Relaxed point defects in Cu2CdGeTeS3 (Cm)

Each is one defect in a periodic cell, named by the atoms that it adds and removes. Nearby atoms may have rearranged, and its site needn't be the most stable one. Unless it was free, the lattice is the bulk crystal's, which may come from another functional.

One S vacancy (Cd6Cu12Ge6S17Te6, charge -2), loosely relaxed in r2SCAN:
47
Lattice="3.8823 -7.9912 -5.4265 4.15 -7.9912 5.4263 -8.0323 -7.9912 0.0001" pbc="T T T"
S 1.813 -9.814 -4.344
S -2.14 -13.841 -4.24
Ge -2.21 -12.023 -2.954
Cd 2.004 -12.047 -3.032
Ge 1.871 -7.988 -2.952
Cd -0.935 -15.995 -1.798
Te -3.968 -15.987 -1.579
Te 3.52 -15.984 -1.467
S -3.958 -12.036 -1.483
S 4.061 -12.005 -1.486
S 0.122 -8.056 -1.468
Te -0.212 -12.264 -1.316
Te -4.312 -7.991 -1.266
Te -0.212 -3.948 -1.344
Te -0.239 -19.762 -1.247
Cu 0.067 -9.936 -0.153
Cu 3.975 -18.115 -0.072
Cu -4.047 -13.895 -0.094
Cu 3.944 -13.836 -0.091
Cu 3.996 -10.112 -0.112
Cu 0.128 -6.209 -0.118
Cu 0.041 -22.043 0.027
Cu -4.049 -10.272 -0.023
Cu -4.053 -5.716 -0.003
Cu 0.045 -1.77 0.075
Cu -0.065 -17.468 0.223
Cu -0.078 -14.519 0.248
S -1.962 -9.869 0.919
S -1.933 -6.145 0.907
S 5.96 -14.173 1.036
S 1.969 -18.124 1.128
S 1.938 -13.824 1.115
S 2.025 -10.158 1.058
S 2.038 -5.828 1.121
S -2.133 -17.769 1.23
S -2.132 -14.142 1.248
S -6.005 -10.134 1.19
Ge -2.468 -7.987 2.254
Cd -1.859 -20.026 2.45
Ge 1.918 -11.959 2.477
Cd -1.921 -11.883 2.474
Cd 2.009 -8.007 2.528
Ge 1.941 -3.962 2.482
Ge -2.202 -15.962 2.612
Cd 2.127 -15.972 2.551
S 0.172 -11.961 3.943
S -3.932 -15.934 4.066

One S vacancy (Cd6Cu12Ge6S17Te6, charge -1, atomic moments summing to 0.6 μB), loosely relaxed in r2SCAN:
47
Lattice="3.8823 -7.9912 -5.4265 4.15 -7.9912 5.4263 -8.0323 -7.9912 0.0001" pbc="T T T"
S 1.826 -9.799 -4.363
S -2.135 -13.879 -4.202
Cd 2.05 -12.036 -3.067
Ge -2.249 -12.037 -2.953
Ge 1.88 -7.988 -2.963
Cd -0.994 -16 -1.836
Te -3.992 -15.99 -1.54
S -3.97 -12.014 -1.464
S 4.073 -12.005 -1.487
S 0.128 -8.039 -1.495
Te 3.546 -15.98 -1.411
Te -0.209 -12.107 -1.365
Te -0.214 -19.899 -1.325
Te -4.289 -7.994 -1.296
Te -0.209 -3.961 -1.325
Cu 3.993 -18.139 -0.076
Cu -4.081 -13.876 -0.107
Cu 3.98 -13.814 -0.078
Cu 3.961 -10.128 -0.118
Cu 0.039 -9.85 -0.096
Cu 0.082 -6.225 -0.099
Cu 0.074 -22.125 0.043
Cu -4.067 -10.247 -0.001
Cu -4.071 -5.744 0.003
Cu 0.06 -1.779 0.079
Cu -0.114 -17.857 0.23
Cu -0.107 -14.087 0.248
S 5.987 -14.178 1.033
S -2 -9.816 0.964
S -1.979 -6.183 0.955
S 1.976 -18.155 1.118
S 1.974 -13.789 1.124
S 2.011 -10.149 1.078
S 2.011 -5.834 1.109
S -2.145 -17.77 1.178
S -2.136 -14.168 1.179
S -6.007 -10.114 1.217
Cd -1.862 -20.027 2.445
Cd -1.867 -11.893 2.418
Ge -2.429 -7.983 2.365
Cd 2.143 -15.975 2.515
Ge 1.926 -11.941 2.502
Cd 2.03 -7.992 2.539
Ge 1.93 -3.973 2.461
Ge -2.17 -15.97 2.587
S -3.901 -15.965 4.044
S 0.174 -11.98 3.951

One Te vacancy (Cd6Cu12Ge6S18Te5, charge -2), loosely relaxed in r2SCAN:
47
Lattice="3.8823 -7.9912 -5.4265 4.15 -7.9912 5.4263 -8.0323 -7.9912 0.0001" pbc="T T T"
S 1.879 -9.79 -4.234
S -2.24 -13.899 -4.12
Cd 2.007 -11.992 -2.971
Ge -2.26 -11.995 -2.855
Ge 2.254 -7.999 -2.753
Cd -2.715 -16.026 -2.639
S 0.216 -7.883 -1.575
S -0.133 -16.043 -1.531
S 4.112 -12.032 -1.458
S -4.047 -12.056 -1.434
Te -0.373 -3.974 -1.423
Te -0.194 -19.995 -1.315
Te 3.795 -16.072 -1.335
Te -0.231 -11.975 -1.276
Te -4.209 -8.049 -1.32
Cu 0.057 -9.659 -0.151
Cu 0.062 -14.277 -0.09
Cu -0.01 -6.16 -0.087
Cu 0.009 -22.213 0.039
Cu 0.079 -17.754 -0.03
Cu 4.017 -13.839 0
Cu -4.046 -10.251 0.042
Cu 4.263 -10.306 -0.026
Cu -0.039 -1.854 -0.004
Cu 4.036 -18.234 0.075
Cu -4.092 -5.959 0.201
Cu -3.946 -13.53 0.252
S 2.271 -9.578 0.51
S -1.936 -17.778 1.093
S -1.989 -14.197 1.087
S 6.04 -14.236 1.129
S 1.984 -13.836 1.07
S -1.975 -9.821 1.094
S 1.986 -5.758 1.09
S 1.99 -18.177 1.177
S -6.064 -10.117 1.204
S -1.999 -6.232 1.152
Ge 1.617 -11.73 2.336
Cd 2.175 -8.01 2.404
Ge -2.091 -15.992 2.54
Cd 2.262 -15.905 2.457
Cd 6.02 -12.054 2.455
Ge -2.164 -8.041 2.538
Ge 1.959 -3.983 2.508
Cd -1.744 -11.977 2.558
S -3.823 -16.009 4.009
S 0.09 -12.163 4.268

One Te vacancy (Cd6Cu12Ge6S18Te5, charge -3, atomic moments summing to 0.7 μB), loosely relaxed in r2SCAN:
47
Lattice="3.8823 -7.9912 -5.4265 4.15 -7.9912 5.4263 -8.0323 -7.9912 0.0001" pbc="T T T"
S 1.872 -9.776 -4.25
S -2.29 -14.008 -4.007
Cd 2.019 -11.978 -2.989
Ge -2.255 -12.055 -2.88
Ge 2.148 -7.951 -2.743
Cd -2.904 -16.113 -2.156
S 0.103 -7.904 -1.553
S -0.041 -16.056 -1.522
S 4.143 -11.961 -1.513
S -4.026 -12.051 -1.431
Te -0.394 -3.946 -1.435
Te -0.178 -20.022 -1.344
Te 3.872 -16.068 -1.343
Te -0.229 -11.974 -1.291
Te -4.205 -8.033 -1.307
Cu 4.319 -9.99 -0.303
Cu 0.069 -14.27 -0.109
Cu 4.021 -13.778 -0.072
Cu 0.059 -9.671 -0.123
Cu -0.05 -6.138 -0.106
Cu 0.081 -17.776 -0.034
Cu -4.039 -10.241 0.04
Cu -0.006 -1.844 0.014
Cu 0.023 -22.219 0.051
Cu 4.032 -18.246 0.079
Cu -3.917 -13.61 0.184
Cu -4.168 -5.976 0.289
S 2.289 -9.706 0.549
S 2.005 -13.825 1.028
S 1.998 -5.785 1.037
S -1.936 -17.777 1.094
S -1.961 -14.188 1.1
S 6.007 -14.184 1.084
S -1.96 -9.834 1.114
S 1.981 -18.213 1.174
S -6.033 -10.097 1.2
S -2.016 -6.243 1.166
Ge 1.582 -11.737 2.314
Cd 2.202 -15.903 2.415
Cd 2.214 -8.019 2.351
Ge 1.983 -3.972 2.432
Ge -2.067 -15.993 2.535
Cd 6.037 -12.039 2.456
Cd -1.701 -11.98 2.585
Ge -2.112 -8.05 2.562
S -3.811 -16.009 3.994
S 0.096 -12.203 4.322

One Cu vacancy (Cd6Cu11Ge6S18Te6, charge -1), loosely relaxed in r2SCAN:
47
Lattice="3.8823 -7.9912 -5.4265 4.15 -7.9912 5.4263 -8.0323 -7.9912 0.0001" pbc="T T T"
S -2.138 -13.686 -4.312
S 1.869 -9.774 -4.309
Cd -2.024 -15.878 -3.009
Cd 2.015 -11.967 -2.972
Ge -2.176 -11.95 -2.902
Ge 1.76 -7.951 -2.914
S 0.031 -16.049 -1.451
S -3.938 -11.986 -1.454
S 4.06 -12 -1.453
S 0.046 -8.015 -1.408
Te 3.801 -15.967 -1.326
Te -0.196 -11.976 -1.28
Te -4.253 -7.973 -1.31
Te 3.784 -7.987 -1.329
Te -0.217 -4.003 -1.32
Te -0.267 -20.194 -1.206
Cu 0.009 -17.901 -0.087
Cu 4.035 -18.178 -0.01
Cu -0.016 -14.237 -0.035
Cu -4.013 -13.77 -0.005
Cu 3.99 -13.761 0.033
Cu -4.014 -10.198 -0.009
Cu 4.03 -10.206 -0.018
Cu -0.015 -9.782 0.047
Cu 0.017 -6.202 0.009
Cu -4.009 -5.75 0.043
Cu 0.014 -1.776 -0.036
S 2.018 -18.135 1.121
S -2.005 -17.813 1.092
S -2.015 -14.194 1.116
S 5.97 -14.202 1.102
S 1.957 -13.777 1.12
S -6.024 -10.156 1.135
S 2.011 -10.164 1.123
S -2.011 -6.202 1.12
S 1.996 -5.75 1.121
S -2.04 -9.825 1.158
Cd -1.846 -20.028 2.434
Ge -2.122 -16.02 2.506
Cd 2.149 -15.962 2.492
Ge 1.918 -11.967 2.521
Ge -2.101 -8.002 2.532
Cd 2.194 -7.951 2.475
Cd -1.951 -12.012 2.558
Ge 1.966 -3.957 2.564
S -3.804 -15.993 3.955
S 0.188 -11.986 3.986

One Cd vacancy (Cd5Cu12Ge6S18Te6, charge -2), loosely relaxed in r2SCAN:
47
Lattice="3.8823 -7.9912 -5.4265 4.15 -7.9912 5.4263 -8.0323 -7.9912 0.0001" pbc="T T T"
S 1.835 -9.781 -4.276
S -2.183 -13.812 -4.213
Ge -2.245 -12 -2.949
Cd 2.017 -11.978 -2.928
Ge 1.879 -7.979 -2.832
Te -3.95 -15.98 -1.608
S -0.079 -15.989 -1.501
S 4.093 -12 -1.453
S -3.952 -11.99 -1.428
S 0.079 -7.994 -1.424
Te -0.251 -20.011 -1.315
Te 3.793 -15.988 -1.341
Te -0.244 -11.972 -1.308
Te -4.243 -7.979 -1.267
Te -0.232 -3.983 -1.298
Cu -0.012 -17.735 -0.059
Cu -4.036 -13.906 -0.108
Cu 4.034 -10.067 -0.115
Cu 4.004 -18.186 0.006
Cu 0.008 -14.247 -0.046
Cu 4.009 -13.784 -0.012
Cu -4.055 -10.221 0.049
Cu -0.016 -9.772 0.027
Cu 0.001 -6.204 0.023
Cu 0.026 -22.188 0.052
Cu -4.083 -5.751 0.09
Cu 0.014 -1.794 0.076
S 1.972 -18.13 1.122
S -2.023 -17.778 1.133
S -2.022 -14.187 1.118
S 5.995 -14.182 1.14
S 1.975 -13.783 1.113
S 2.04 -10.173 1.066
S -2.032 -6.19 1.145
S 2.02 -5.859 1.097
S -6.041 -10.18 1.176
S -2.041 -9.779 1.159
Cd -1.854 -19.977 2.49
Ge -2.087 -15.977 2.539
Cd 2.149 -15.962 2.504
Cd -1.886 -11.991 2.489
Ge 1.928 -11.967 2.508
Cd 2.181 -8.014 2.466
Ge 1.93 -3.986 2.451
Ge -2.2 -7.981 2.594
S -3.821 -16.004 4.023
S 0.19 -12.001 3.997

One Ge vacancy (Cd6Cu12Ge5S18Te6, charge -4), loosely relaxed in r2SCAN:
47
Lattice="3.8823 -7.9912 -5.4265 4.15 -7.9912 5.4263 -8.0323 -7.9912 0.0001" pbc="T T T"
S -2.112 -13.828 -4.318
S 1.864 -9.822 -4.264
Cd 2.025 -12.159 -3.059
Ge -2.174 -12.014 -2.912
Ge 1.789 -7.995 -2.909
Cd -1.682 -15.975 -2.824
Te 3.525 -15.984 -1.467
S -3.966 -12.058 -1.489
S 4.072 -12.009 -1.427
S 0.051 -7.997 -1.438
Te 3.852 -7.987 -1.391
Te -0.208 -19.981 -1.279
S 0.166 -15.968 -1.276
Te -0.182 -11.968 -1.313
Te -4.202 -8.019 -1.324
Te -0.189 -3.999 -1.342
Cu 4.064 -18.042 -0.098
Cu 3.982 -13.924 -0.08
Cu 0.032 -22.19 0.027
Cu -0.005 -17.752 0.043
Cu -0.083 -14.181 0.036
Cu -4.064 -13.81 0.016
Cu -3.964 -10.284 -0.013
Cu 3.981 -10.182 -0.022
Cu -0.042 -6.22 0.049
Cu -3.931 -5.76 -0.021
Cu -0.108 -9.76 0.055
Cu 0.011 -1.827 0.058
S 2.039 -18.214 1.092
S -2.07 -17.774 1.142
S 6.012 -14.188 1.101
S 1.976 -13.734 1.116
S -6.001 -10.186 1.148
S 1.982 -10.12 1.116
S -2.097 -9.775 1.105
S -2.033 -6.21 1.091
S -2.083 -14.132 1.197
S 1.976 -5.827 1.161
Cd -1.856 -19.981 2.427
Cd 2.179 -15.976 2.391
Cd -1.855 -11.802 2.388
Ge -2.079 -15.965 2.539
Ge 1.918 -11.93 2.51
Ge 1.935 -4.003 2.544
Cd 2.006 -7.993 2.76
S -3.796 -16.018 4.043
S 0.186 -11.963 3.967

One Ge vacancy (Cd6Cu12Ge5S18Te6, charge -2, atomic moments summing to 1.6 μB), loosely relaxed in r2SCAN:
47
Lattice="3.8823 -7.9912 -5.4265 4.15 -7.9912 5.4263 -8.0323 -7.9912 0.0001" pbc="T T T"
S -2.115 -13.808 -4.277
S 1.833 -9.784 -4.312
Cd 2.03 -12.104 -3.098
Ge -2.202 -11.997 -2.89
Ge 1.797 -7.983 -2.921
Cd -1.676 -15.983 -2.826
S -3.979 -12.046 -1.463
S 4.056 -12 -1.45
Te 3.495 -15.98 -1.437
S 0.079 -8.013 -1.431
Te 3.867 -8.001 -1.397
Te -0.214 -19.954 -1.27
S 0.26 -15.965 -1.331
Te -0.176 -12.036 -1.303
Te -4.258 -8.004 -1.277
Te -0.187 -3.978 -1.328
Cu 4.039 -18.063 -0.099
Cu 3.992 -13.889 -0.092
Cu 0.042 -22.179 0.029
Cu 0.01 -17.691 0.036
Cu -4.059 -13.829 -0.003
Cu -3.949 -10.277 0.005
Cu 4.001 -10.195 -0.023
Cu -0.061 -9.836 -0.003
Cu -0.078 -6.206 0.013
Cu -3.924 -5.754 0.018
Cu -0.047 -14.248 0.05
Cu 0.015 -1.79 0.056
S 2.022 -18.188 1.138
S -2.052 -17.758 1.134
S 5.993 -14.186 1.073
S 2.005 -10.142 1.119
S -2.021 -9.844 1.058
S -2.02 -6.226 1.131
S 1.973 -5.803 1.137
S -2.068 -14.159 1.173
S 1.991 -13.753 1.153
S -6.003 -10.17 1.155
Cd -1.864 -19.976 2.419
Cd -1.876 -11.87 2.424
Cd 2.142 -15.972 2.49
Ge 1.926 -11.939 2.533
Ge 1.935 -3.998 2.541
Ge -2.123 -15.967 2.556
Cd 1.968 -7.968 2.641
S -3.869 -15.994 4.023
S 0.188 -11.975 3.986

One Ge vacancy (Cd6Cu12Ge5S18Te6, charge -3, atomic moments summing to 0.8 μB), loosely relaxed in r2SCAN:
47
Lattice="3.8823 -7.9912 -5.4265 4.15 -7.9912 5.4263 -8.0323 -7.9912 0.0001" pbc="T T T"
S -2.113 -13.834 -4.302
S 1.835 -9.787 -4.314
Cd 2.013 -12.124 -3.094
Ge -2.17 -12.026 -2.893
Ge 1.78 -7.984 -2.92
Cd -1.636 -15.977 -2.82
S -3.962 -12.044 -1.482
S 4.054 -11.994 -1.45
Te 3.477 -15.972 -1.433
S 0.062 -8 -1.433
Te 3.865 -7.996 -1.412
Te -0.207 -19.973 -1.276
S 0.253 -15.98 -1.274
Te -0.167 -11.996 -1.315
Te -4.255 -8.026 -1.291
Te -0.173 -3.99 -1.332
Cu 4.04 -18.059 -0.108
Cu 3.974 -13.884 -0.081
Cu 0.035 -22.192 0.021
Cu -0.052 -14.214 0.045
Cu -4.054 -13.82 -0.009
Cu -3.942 -10.283 0.019
Cu 3.984 -10.181 -0.023
Cu -0.101 -9.779 0.034
Cu -0.04 -6.217 0.044
Cu -3.924 -5.775 0.003
Cu 0.017 -17.738 0.062
Cu 0.019 -1.809 0.06
S 2.029 -18.215 1.135
S -2.063 -17.763 1.128
S 5.987 -14.188 1.062
S 1.982 -10.132 1.109
S -2.055 -9.776 1.138
S -2.01 -6.222 1.118
S 1.984 -5.813 1.14
S -2.072 -14.148 1.173
S 1.981 -13.738 1.157
S -5.995 -10.176 1.156
Cd -1.851 -19.974 2.413
Cd -1.857 -11.84 2.382
Ge -2.121 -15.964 2.541
Cd 2.145 -15.978 2.46
Ge 1.931 -11.922 2.533
Ge 1.935 -4.002 2.542
Cd 1.957 -7.987 2.652
S -3.867 -16.011 4.015
S 0.19 -11.98 3.98

One Ge vacancy (Cd6Cu12Ge5S18Te6, charge -1, atomic moments summing to 0.8 μB), loosely relaxed in r2SCAN:
47
Lattice="3.8823 -7.9912 -5.4265 4.15 -7.9912 5.4263 -8.0323 -7.9912 0.0001" pbc="T T T"
S 1.808 -9.76 -4.352
S -2.114 -13.823 -4.265
Cd 2.027 -12.073 -3.12
Ge -2.206 -12.007 -2.878
Ge 1.797 -7.971 -2.936
Cd -1.643 -15.987 -2.826
S -3.977 -12.052 -1.453
S 4.044 -11.99 -1.463
Te 3.389 -15.938 -1.433
S 0.093 -8.012 -1.43
Te 3.875 -8.007 -1.416
Te -0.208 -19.958 -1.269
S 0.335 -15.982 -1.32
Te -0.163 -12.05 -1.297
Te -4.287 -8.01 -1.26
Te -0.173 -3.97 -1.323
Cu 4.018 -18.022 -0.127
Cu 3.982 -13.86 -0.08
Cu 0.046 -22.188 0.018
Cu 0.037 -17.694 0.046
Cu -4.051 -13.845 -0.013
Cu -3.945 -10.281 0.017
Cu 4.003 -10.193 -0.024
Cu -0.053 -9.844 -0.01
Cu -0.076 -6.197 0.012
Cu -3.926 -5.762 0.031
Cu -0.012 -14.274 0.056
Cu 0.017 -1.778 0.054
S 5.98 -14.179 1.046
S -2.04 -17.762 1.121
S 2.007 -10.147 1.127
S -2.001 -9.865 1.06
S -2.002 -6.231 1.14
S 1.977 -5.796 1.129
S 2.025 -18.192 1.166
S -2.054 -14.176 1.155
S 1.994 -13.752 1.189
S -5.999 -10.163 1.161
Cd -1.856 -19.974 2.414
Cd -1.872 -11.907 2.42
Ge -2.145 -15.975 2.549
Cd 2.132 -15.977 2.53
Ge 1.934 -3.997 2.543
Ge 1.929 -11.934 2.554
Cd 1.908 -7.964 2.606
S -3.909 -15.995 4.001
S 0.192 -11.969 4.01

One interstitial S atom (Cd6Cu12Ge6S19Te6, charge -2), loosely relaxed in r2SCAN:
49
Lattice="3.8823 -7.9912 -5.4265 4.15 -7.9912 5.4263 -8.0323 -7.9912 0.0001" pbc="T T T"
S 0.054 -12.146 -4.38
S -2.554 -13.922 -4.297
S 2.102 -9.609 -4.106
Ge -1.89 -12.013 -3.091
Cd -1.93 -15.958 -2.947
Ge 1.98 -7.851 -2.841
Cd 1.931 -11.871 -2.689
Cd -6.04 -11.98 -2.648
S 0.137 -15.998 -1.46
Te -0.12 -19.953 -1.421
S -3.849 -11.958 -1.439
S 0.182 -7.959 -1.445
S 4.114 -12.016 -1.34
Te -4.217 -7.963 -1.216
Te 3.913 -7.914 -1.176
Te -0.439 -4.013 -1.192
Te 3.96 -16.191 -1.084
Te -0.338 -11.98 -0.939
Cu -4.702 -5.658 -0.39
Cu 3.461 -18.514 -0.329
Cu -0.253 -22.181 -0.144
Cu -0.196 -17.766 -0.027
Cu 0.151 -14.311 0.035
Cu 4.043 -13.848 0.029
Cu -3.973 -10.25 0.046
Cu 4.039 -10.196 0.025
Cu -3.879 -13.641 0.057
Cu 0.125 -9.643 0.06
Cu 0.241 -6.268 0.052
Cu 0.081 -1.779 0.056
S -1.97 -9.5 1.029
S -1.921 -14.43 1.063
S 2.056 -10.161 1.146
S 1.717 -18.061 1.153
S -2.075 -17.92 1.241
S 5.982 -14.026 1.23
S 2.066 -13.84 1.157
S -5.987 -10.185 1.154
S 2.148 -5.759 1.173
S -1.48 -6.191 1.486
Cd -2.262 -11.94 1.71
Ge 1.773 -12 2.485
Cd 2.127 -7.962 2.499
Ge -2.055 -16.07 2.572
Cd 2.214 -16.004 2.561
Ge 1.933 -3.972 2.584
Ge -1.863 -7.968 2.668
S -0.283 -12.047 3.344
S -3.825 -16.04 3.986

One interstitial S atom (Cd6Cu12Ge6S19Te6, charge -1, atomic moments summing to 0.8 μB), loosely relaxed in r2SCAN:
49
Lattice="3.8823 -7.9912 -5.4265 4.15 -7.9912 5.4263 -8.0323 -7.9912 0.0001" pbc="T T T"
S -0.017 -12.153 -4.389
S -2.569 -13.921 -4.274
S 2.067 -9.641 -4.125
Ge -1.953 -12.012 -3.031
Cd -1.937 -15.986 -2.945
Ge 1.958 -7.878 -2.835
Cd -6.021 -11.976 -2.681
Cd 1.983 -11.892 -2.734
S 0.13 -15.992 -1.457
Te -0.157 -19.95 -1.372
S 4.128 -12.031 -1.353
S -3.833 -11.945 -1.434
S 0.178 -7.964 -1.421
Te -4.236 -7.947 -1.225
Te 3.907 -7.919 -1.191
Te -0.394 -4.008 -1.2
Te 3.926 -16.169 -1.114
Te -0.277 -11.967 -0.994
Cu -4.727 -5.627 -0.38
Cu 3.477 -18.514 -0.291
Cu -0.256 -22.202 -0.137
Cu -0.164 -17.745 -0.016
Cu 0.142 -14.282 0.024
Cu 4.052 -13.851 0.029
Cu -3.895 -13.646 0.043
Cu 4.07 -10.2 0.002
Cu -3.951 -10.23 0.053
Cu 0.129 -9.657 0.073
Cu 0.219 -6.248 0.053
Cu 0.071 -1.773 0.061
S -1.958 -9.568 1.049
S -1.924 -14.382 1.061
S 2.069 -13.843 1.144
S -5.983 -10.198 1.14
S 2.084 -10.172 1.123
S 1.74 -18.044 1.193
S -2.056 -17.892 1.231
S 5.981 -14.05 1.233
S 2.141 -5.768 1.169
S -1.571 -6.207 1.41
Cd -2.275 -11.961 1.833
Ge 1.856 -12.002 2.465
Cd 2.127 -7.98 2.481
Ge -2.076 -16.047 2.563
Cd 2.216 -15.964 2.597
Ge -1.903 -7.974 2.641
Ge 1.942 -3.979 2.573
S -0.189 -12.027 3.376
S -3.839 -16.042 3.983

One interstitial Te atom (Cd6Cu12Ge6S18Te7, charge -2), loosely relaxed in r2SCAN:
49
Lattice="3.8823 -7.9912 -5.4265 4.15 -7.9912 5.4263 -8.0323 -7.9912 0.0001" pbc="T T T"
S -2.877 -15.154 -4.673
S 1.949 -9.761 -4.251
Te -1.357 -13.538 -3.488
Ge -3.292 -11.818 -3.54
Ge 1.828 -7.952 -2.886
Cd -5.908 -11.938 -2.756
Cd 2.075 -11.921 -2.76
Cd -2.005 -16.402 -2.612
S 0.174 -15.921 -1.379
S 4.224 -11.989 -1.408
S 0.109 -7.992 -1.408
Te -0.134 -20.009 -1.258
Te 3.934 -15.932 -1.308
Te -0.19 -11.844 -1.3
Te -0.182 -3.958 -1.255
S -3.815 -11.788 -1.212
Te -4.242 -7.825 -1.195
Te 3.745 -7.945 -1.149
Cu -0.514 -22.356 -0.323
Cu 4.115 -18.128 0.042
Cu 0.116 -17.645 0.043
Cu 0.085 -14.028 -0.036
Cu -3.839 -13.672 -0.013
Cu 3.946 -13.738 0.015
Cu 4.231 -10.217 0.038
Cu 0.193 -6.214 -0.04
Cu -3.617 -5.591 -0.012
Cu 0.051 -1.686 0.023
Cu -3.954 -9.998 0.134
Cu 0.075 -9.721 0.072
S 2.118 -10.299 1.02
S 2.116 -17.966 1.144
S -1.906 -14.119 1.113
S 2.137 -5.806 1.079
S -1.895 -17.703 1.167
S 5.859 -14.124 1.2
S 2.015 -13.818 1.196
S -5.991 -10.327 1.159
S -1.935 -9.706 1.188
S -1.721 -6.117 1.183
Cd 2.005 -8.075 2.181
Ge -2.08 -15.895 2.542
Ge 2.013 -11.988 2.512
Cd -1.802 -11.949 2.48
Ge 2.055 -4.093 2.528
Cd 2.115 -15.957 2.615
Ge -1.983 -7.916 2.581
S 4.027 -8.163 3.682
S 0.286 -11.882 3.971

One interstitial Te atom (Cd6Cu12Ge6S18Te7, charge -1, atomic moments summing to 0.7 μB), loosely relaxed in r2SCAN:
49
Lattice="3.8823 -7.9912 -5.4265 4.15 -7.9912 5.4263 -8.0323 -7.9912 0.0001" pbc="T T T"
S -2.873 -15.067 -4.516
S 1.939 -9.77 -4.242
Te -1.326 -13.367 -3.668
Ge -3.315 -11.742 -3.572
Ge 1.826 -7.961 -2.877
Cd 2.079 -11.94 -2.772
Cd -5.921 -11.952 -2.736
Cd -1.982 -16.45 -2.561
S 0.174 -15.878 -1.396
S 4.201 -11.998 -1.393
S 0.101 -8.009 -1.408
Te -0.152 -20.001 -1.261
Te 3.922 -15.933 -1.319
Te -0.192 -11.89 -1.292
Te -0.189 -3.971 -1.275
S -3.801 -11.804 -1.234
Te -4.244 -7.881 -1.199
Te 3.746 -7.952 -1.141
Cu -0.484 -22.356 -0.283
Cu 0.203 -6.22 -0.053
Cu -3.523 -5.653 -0.143
Cu 4.115 -18.124 0.033
Cu 0.088 -17.634 0.005
Cu 0.095 -14.033 0.008
Cu 3.945 -13.755 0.022
Cu -3.847 -13.676 -0.014
Cu 4.224 -10.215 0.036
Cu 0.045 -1.708 0.017
Cu 0.064 -9.728 0.079
Cu -3.976 -10.052 0.162
S 2.093 -10.3 0.997
S 2.106 -17.908 1.119
S -1.915 -14.121 1.125
S 2.136 -5.813 1.086
S -1.907 -17.707 1.183
S 5.854 -14.132 1.213
S 2.017 -13.819 1.205
S -6.02 -10.321 1.166
S -1.955 -9.724 1.188
S -1.707 -6.125 1.169
Cd 2.062 -8.078 2.217
Ge -2.063 -15.894 2.544
Cd -1.819 -11.959 2.496
Ge 2.008 -11.983 2.503
Ge 2.022 -4.101 2.532
Cd 2.118 -15.938 2.628
Ge -1.976 -7.921 2.565
S 4.072 -8.145 3.751
S 0.285 -11.875 3.955

One interstitial Cu atom (Cd6Cu13Ge6S18Te6, charge +1), loosely relaxed in r2SCAN:
49
Lattice="3.8823 -7.9912 -5.4265 4.15 -7.9912 5.4263 -8.0323 -7.9912 0.0001" pbc="T T T"
S 1.867 -9.621 -4.407
S -2.171 -13.774 -4.298
Cd -2.023 -15.968 -2.963
Cd 1.827 -11.622 -2.985
Ge -2.263 -11.985 -2.891
Ge 1.763 -7.895 -2.896
Cu 3.235 -13.754 -2.502
S 4.082 -11.926 -1.492
S 0.015 -16.054 -1.428
S -3.993 -12.017 -1.442
S 0.049 -8.025 -1.413
Te -0.205 -19.97 -1.288
Te 3.767 -16.075 -1.323
Te -0.254 -12.054 -1.298
Te -4.226 -7.972 -1.294
Te 3.783 -8.006 -1.32
Te -0.252 -4.041 -1.24
Cu -4.007 -10.211 -0.05
Cu 0.004 -22.184 0.002
Cu -0.016 -17.782 0.049
Cu 0.049 -14.272 0.001
Cu -3.989 -13.8 -0.013
Cu 4.003 -13.767 -0.037
Cu -0.007 -9.835 -0.013
Cu -4.03 -5.757 0.038
Cu 0.055 -1.788 -0.03
Cu 4.029 -18.301 0.102
Cu 3.993 -10.162 0.095
Cu 0.03 -6.267 0.095
S 1.992 -18.169 1.149
S -1.992 -14.212 1.094
S 5.996 -14.119 1.09
S 2.001 -13.799 1.125
S -6.004 -10.16 1.089
S 1.976 -10.218 1.136
S -2.034 -9.91 1.085
S 2.034 -5.791 1.139
S -2.036 -17.785 1.156
S -2.016 -6.286 1.189
Cd -1.918 -19.962 2.51
Ge -2.08 -15.971 2.539
Cd 2.149 -15.974 2.5
Cd -1.865 -12.064 2.488
Ge -2.168 -8.162 2.519
Cd 2.184 -8.023 2.466
Ge 1.994 -3.945 2.496
Ge 1.929 -12.008 2.551
S -3.816 -15.979 3.991
S 0.186 -12.003 4.004

One interstitial Cd atom (Cd7Cu12Ge6S18Te6, charge +1, atomic moments summing to 0.7 μB), loosely relaxed in r2SCAN:
49
Lattice="3.8823 -7.9912 -5.4265 4.15 -7.9912 5.4263 -8.0323 -7.9912 0.0001" pbc="T T T"
S -2.203 -13.885 -4.406
S 1.843 -9.637 -4.304
Cd -1.991 -16.017 -3.043
Ge -2.306 -12.041 -3.014
Ge 1.772 -7.751 -3.002
Cd 2.161 -13.519 -1.964
Cd 2.113 -10.529 -1.938
S 0.063 -16.093 -1.534
S -4.03 -12.096 -1.463
S 0.078 -7.984 -1.455
Te -0.145 -19.981 -1.385
Te 3.793 -16.087 -1.365
Te -0.19 -12.074 -1.378
S 4.229 -11.985 -1.401
Te 3.796 -7.946 -1.375
Te -4.213 -8.048 -1.331
Te -0.222 -4.027 -1.219
Cu 0.003 -22.197 -0.146
Cu 0.1 -14.327 -0.052
Cu -4.006 -10.293 -0.093
Cu 0.066 -9.828 -0.081
Cu -0.035 -17.8 -0.05
Cu -3.972 -13.794 0.05
Cu 4.001 -13.828 0.017
Cu -0.016 -6.254 0.038
Cu -4.018 -5.863 0.014
Cu -0.02 -1.799 0.041
Cu 4.038 -18.244 0.075
Cu 3.999 -10.139 0.06
S 1.955 -18.165 1.039
S 6.044 -14.017 1.005
S -1.988 -10.045 0.998
S -2.024 -17.784 1.092
S -1.951 -14.255 1.063
S -6.007 -10.206 1.052
S -2.037 -6.42 1.106
S 2.001 -5.854 1.099
S 2.012 -13.85 1.196
S 1.997 -10.21 1.194
Ge -2.096 -8.302 2.398
Ge 2.028 -4.01 2.433
Cd -1.925 -19.901 2.514
Cd 2.164 -16.085 2.474
Ge -2.059 -16.012 2.514
Cd -1.753 -12.146 2.485
Cd 2.201 -7.977 2.477
Ge 1.952 -12.029 2.608
S -3.801 -16.053 3.965
S 0.223 -12.036 4.069
